Relaxed surfaces of GeMn2SnNi2Co2 (P-4m2)

Miller indices refer to the conventional cell with roughly a = 4.2 Å, c = 6.0 Å. A slab's termination, or an adsorbate's site, needn't be the most stable one. Unless it was free, the lattice is the bulk crystal's, which may come from another functional.

A (112) slab (12 Co, 6 Ge, 12 Mn, 12 Ni and 6 Sn atoms, net moment 69.6 μB), relaxed in r2SCAN:
48
Lattice="5.8961 0 0 0 8.3775 0 0 0 24.8731" pbc="T T F"
Sn 2.924 2.158 6.966
Mn 5.887 2.129 7.207
Mn 0.031 6.325 7.164
Co 4.391 4.292 7.345
Ge 2.908 6.267 7.258
Ni 1.605 8.334 7.328
Co 4.274 8.311 7.264
Ni 1.469 4.267 7.412
Sn 5.89 0.059 9.273
Co 1.523 2.193 9.332
Ni 4.385 2.197 9.347
Mn 2.96 4.235 9.325
Ge 5.886 4.218 9.283
Co 1.461 6.27 9.28
Ni 4.447 6.265 9.285
Mn 2.961 0.055 9.369
Ni 1.473 4.189 11.333
Co 4.436 4.187 11.338
Ge 2.955 2.149 11.37
Mn 0.009 2.156 11.355
Mn 0.005 6.347 11.4
Sn 2.957 6.346 11.395
Ni 1.466 0.116 11.476
Co 4.446 0.12 11.483
Co 1.498 2.112 13.39
Ni 4.414 2.115 13.397
Ge 0.007 0.082 13.503
Mn 2.957 0.075 13.518
Sn 0.009 4.263 13.478
Mn 2.953 4.262 13.473
Co 1.488 6.422 13.535
Ni 4.421 6.42 13.54
Ni 1.437 0.034 15.526
Co 4.471 0.038 15.541
Mn 0.013 2.176 15.504
Mn 0.012 6.374 15.549
Sn 2.942 2.172 15.6
Ni 1.499 4.343 15.588
Co 4.409 4.339 15.593
Ge 2.938 6.39 15.59
Ni 4.553 2.274 17.545
Co 1.443 6.316 17.528
Ni 4.417 6.342 17.461
Co 1.326 2.297 17.609
Ge 5.856 4.342 17.615
Mn 2.939 0.102 17.666
Mn 2.979 4.283 17.709
Sn 5.873 0.073 17.907

A (100) slab (6 Co, 3 Ge, 6 Mn, 6 Ni and 3 Sn atoms, net moment 34.8 μB), relaxed in r2SCAN with the first 8 atoms held:
24
Lattice="4.1691 0 0 0 5.9513 0 0 0 24.7029" pbc="T T F"
Ge 0 0 11.309
Ni 2.085 1.402 11.309
Mn 0 2.976 11.309
Co 2.085 4.55 11.309
Mn 2.085 0 13.394
Co 0 1.401 13.394
Sn 2.085 2.976 13.394
Ni 0 4.549 13.394
Mn 0 2.964 7.098
Ge 0 0.047 7.154
Ni 2.085 1.343 7.239
Co 2.085 4.639 7.164
Sn 2.085 2.991 9.174
Co 0 1.402 9.258
Ni 0 4.551 9.273
Mn 2.085 5.946 9.253
Mn 0 2.97 15.435
Ge 0 0.016 15.466
Ni 2.085 1.431 15.473
Co 2.085 4.528 15.482
Ni 0 4.51 17.331
Co 0 1.481 17.396
Mn 2.085 5.95 17.567
Sn 2.085 3.015 17.758

A (113) slab (14 Co, 7 Ge, 14 Mn, 14 Ni and 7 Sn atoms, net moment 81.2 μB), relaxed in r2SCAN with the first 20 atoms held:
56
Lattice="5.8961 0 0 2.948 10.66 0 0 0 25.3183" pbc="T T F"
Ni 4.422 9.531 10.914
Co 7.37 9.531 10.915
Ge 2.948 0.877 11.255
Mn 5.896 0.877 11.255
Ni 1.474 2.882 11.595
Co 4.422 2.882 11.594
Sn 2.948 4.984 12.078
Mn 5.896 4.984 12.078
Co 4.422 7.086 12.561
Ni 7.37 7.085 12.56
Ge 2.948 9.091 12.9
Mn 5.896 9.091 12.9
Co 1.474 0.436 13.24
Ni 4.422 0.437 13.241
Mn 2.948 2.538 13.723
Sn 5.896 2.538 13.723
Co 1.474 4.64 14.207
Ni 4.422 4.639 14.206
Mn 2.948 6.645 14.546
Ge 5.896 6.645 14.546
Sn 2.935 1.705 7.06
Mn 5.868 1.786 7.268
Co 4.375 3.8 7.717
Ni 1.452 3.739 7.796
Mn 5.935 5.788 7.923
Ge 2.88 5.705 7.975
Co 4.27 7.66 8.4
Ni 7.482 7.687 8.468
Sn 2.923 9.865 8.634
Mn 5.887 9.829 8.717
Co 1.499 1.268 9.266
Ni 4.398 1.291 9.308
Mn 2.951 3.301 9.644
Ge 5.874 3.311 9.63
Ni 4.432 5.319 9.993
Co 7.356 5.323 9.997
Sn 5.884 7.444 10.405
Mn 2.954 7.431 10.498
Ni 4.388 8.642 14.893
Co 7.403 8.637 14.903
Mn 5.9 0.085 15.31
Sn 2.94 0.064 15.386
Ni 1.493 2.184 15.782
Co 4.403 2.196 15.808
Mn 5.903 4.221 16.127
Ge 2.898 4.248 16.221
Co 4.424 6.177 16.518
Ni 7.308 6.205 16.461
Mn 5.889 8.299 17.014
Sn 2.906 8.206 17.241
Ni 7.489 10.452 17.323
Co 4.277 10.429 17.374
Mn 2.938 1.743 17.838
Ge 5.899 1.762 17.798
Ni 4.487 3.725 17.939
Co 1.359 3.768 18.03

A (111) slab (20 Co, 10 Ge, 20 Mn, 20 Ni and 10 Sn atoms, net moment 118.8 μB), relaxed in r2SCAN:
80
Lattice="5.8961 0 0 0 13.2829 0 0 0 27.4884" pbc="T T F"
Mn 2.92 13.251 7.206
Ge 5.883 13.141 7.374
Co 4.629 4.911 8.017
Co 1.466 11.35 7.982
Ni 4.374 11.376 8.027
Ni 1.333 4.768 8.092
Sn 2.984 2.777 8.209
Sn 5.866 9.238 8.212
Mn 0.016 2.651 8.427
Mn 2.946 9.27 8.433
Co 4.38 0.676 9.111
Co 1.358 7.156 9.086
Ni 1.527 0.66 9.159
Ni 4.496 7.217 9.155
Mn 2.971 5.345 9.805
Mn 0.002 11.996 9.846
Ge 2.935 11.966 9.83
Ge 5.889 5.326 9.957
Co 1.52 3.392 10.467
Ni 4.381 3.378 10.492
Co 4.462 10.031 10.453
Ni 1.435 10.05 10.464
Sn 2.936 7.989 11.036
Sn 0.001 1.368 11.122
Mn 2.948 1.376 11.119
Mn 0.006 8.008 11.087
Ni 1.504 5.932 11.78
Co 4.401 5.936 11.783
Co 1.478 12.581 11.761
Ni 4.417 12.581 11.75
Mn 0.004 4.015 12.422
Ge 2.949 4.013 12.438
Ge 0.001 10.646 12.401
Mn 2.953 10.644 12.38
Co 1.487 8.748 13.11
Ni 4.417 8.744 13.11
Ni 1.478 2.119 13.15
Co 4.424 2.121 13.152
Sn 2.952 0.049 13.744
Mn 5.895 0.049 13.744
Sn 0.007 6.691 13.744
Mn 2.951 6.691 13.744
Ni 1.478 11.262 14.338
Co 4.424 11.26 14.336
Co 1.487 4.633 14.378
Ni 4.417 4.638 14.379
Ge 0.001 2.736 15.088
Mn 2.953 2.738 15.108
Mn 0.004 9.366 15.066
Ge 2.949 9.368 15.05
Co 1.478 0.801 15.728
Ni 4.417 0.8 15.738
Ni 1.504 7.449 15.708
Co 4.401 7.446 15.705
Mn 0.006 5.373 16.402
Sn 0.001 12.014 16.367
Mn 2.948 12.005 16.37
Sn 2.936 5.392 16.452
Ni 1.435 3.331 17.025
Co 4.462 3.35 17.036
Co 1.52 9.989 17.022
Ni 4.381 10.003 16.996
Ge 5.889 8.056 17.532
Mn 0.002 1.386 17.643
Ge 2.935 1.415 17.658
Mn 2.971 8.037 17.684
Ni 4.496 6.164 18.333
Ni 1.527 12.721 18.329
Co 1.358 6.226 18.403
Co 4.38 12.706 18.378
Mn 2.946 4.111 19.055
Mn 0.016 10.731 19.061
Sn 5.866 4.143 19.276
Sn 2.984 10.605 19.28
Ni 1.333 8.613 19.397
Co 1.466 2.031 19.506
Ni 4.374 2.005 19.462
Co 4.629 8.47 19.472
Ge 5.883 0.24 20.115
Mn 2.92 0.131 20.282
